Li2Cd2BrCl5 (P1)

This crystal was modelled from LiCaCl3 (R3c; itself a constructed crystal) by replacing 16.7% of the Cl by Br in an ordered pattern, then replacing Ca by Cd.

We optimised the atoms and lattice with plane-wave HSE06 in our DFT code. For comparison we relaxed it with r2SCAN (our DFT code) and the machine-learned potential MACE-MPA-0.

Computing times, on virtual CPUs of a shared AMD EPYC server
Method | k-points | One run
HSE06 (our DFT code) | 3×3×3 | 78 s on 1 CPU
r2SCAN (our DFT code) | 5×5×5 | 2.2 min on 1 CPU
r2SCAN+rVV10 (our DFT code) | 5×5×5 | 60 s on 1 CPU
MACE-MPA-0 | n/a | under 1 s on 1 CPU
One run is the wall time to compute the 10-atom cell from scratch, at fixed geometry with those k-points, plus any analysis of its bands, orbitals and charges, which differs between methods. Semilocal runs correct the energies, forces and stresses of HSE06 (our DFT code) for a coarse k-mesh, and a single run's time leaves them out.

The formation energy's elemental references include the Br2 molecule. The HSE06 k-mesh is coarse, which can put its gap about 0.05 eV off.

Property | HSE06 | r2SCAN | MACE-MPA-0
Band gap (eV) | 4.18 | 3.54 | n/a
Formation energy (eV/atom) | −1.467 | −1.597 | −1.439
Volume per atom (Å³) | 22.66 | 22.44 | 23.18
Bulk modulus (GPa) | n/a | n/a | 30
Harmonic-mean electron mass (m_e) | n/a | 0.433 | n/a
Shear modulus (GPa) | n/a | n/a | 12

In HSE06 the gap is nearly direct. BEEF-vdW in the program VASP has no result, as its relaxation didn't settle in 14 steps.

At 0 K, HSE06 finds no imaginary vibration at the zone centre.

The crystal is triclinic (P1). Its primitive cell in extended XYZ format, in Å:
10
Lattice="3.2591 1.9199 5.998 -3.3437 1.9292 6.042 -0.035 -3.782 5.9991" pbc="T T T"
Li -0.007 3.726 11.993
Li -0.104 0.096 9.091
Br -1.015 -1.821 7.271
Cl -1.111 1.776 7.258
Cl 2.013 0.11 7.232
Cl -2.303 -0.089 10.263
Cl 1.185 -1.807 10.238
Cl 0.903 2.06 10.274
Cd -0.173 0.072 14.462
Cd -0.013 0.028 5.425

Li has 1 Br at 2.68 to 2.80 and 5 Cl at 2.50 to 2.82 Å; Cd has 1 Br at 2.70 to 2.80 and 5 Cl at 2.57 to 2.76 Å.